Relaxed surfaces of ZnMgO2 (P4/nmm)

Miller indices refer to the conventional cell with roughly a = 3.0 Å, c = 8.5 Å. A slab's termination, or an adsorbate's site, needn't be the most stable one. Unless it was free, the lattice is the bulk crystal's, which may come from another functional.

A (001) slab (4 Mg, 8 O and 4 Zn atoms), relaxed in r2SCAN:
16
Lattice="2.9978 0 0 0 2.9978 0 0 0 29.1443" pbc="T T F"
O 0.749 0.749 7.158
Zn 2.248 2.248 7.182
Mg 0.749 0.749 9.266
O 2.248 2.248 9.3
O 0.749 0.749 11.372
Mg 2.248 2.248 11.399
Zn 0.749 0.749 13.51
O 2.248 2.248 13.496
O 0.749 0.749 15.648
Zn 2.248 2.248 15.634
Mg 0.749 0.749 17.745
O 2.248 2.248 17.773
O 0.749 0.749 19.845
Mg 2.248 2.248 19.878
Zn 0.749 0.749 21.962
O 2.248 2.248 21.987

A (110) slab (10 Mg, 20 O and 10 Zn atoms), relaxed in r2SCAN:
40
Lattice="4.2395 0 0 0 8.4731 0 0 0 22.7989" pbc="T T F"
O 0 1.056 7.112
O 2.12 7.417 7.112
Zn 2.12 1.061 7.162
Mg 0 3.168 7.21
O 2.12 3.182 7.168
O 0 5.291 7.168
Mg 2.12 5.305 7.21
Zn 0 7.412 7.162
Zn 0 1.052 9.255
O 2.12 1.074 9.281
O 0 3.197 9.287
Mg 2.12 3.166 9.292
Mg 0 5.307 9.292
O 2.12 5.276 9.287
O 0 7.4 9.281
Zn 2.12 7.421 9.255
O 0 1.075 11.399
Zn 2.12 1.05 11.399
Mg 0 3.165 11.399
O 2.12 3.199 11.399
O 0 5.274 11.399
Mg 2.12 5.308 11.399
Zn 0 7.423 11.399
O 2.12 7.398 11.399
Zn 0 1.052 13.544
O 2.12 1.074 13.518
O 0 3.197 13.511
Mg 2.12 3.166 13.507
Mg 0 5.307 13.507
O 2.12 5.276 13.511
O 0 7.4 13.518
Zn 2.12 7.421 13.544
Zn 2.12 1.061 15.637
Mg 0 3.168 15.589
O 2.12 3.182 15.631
O 0 5.291 15.631
Mg 2.12 5.305 15.589
Zn 0 7.412 15.637
O 0 1.056 15.687
O 2.12 7.417 15.687
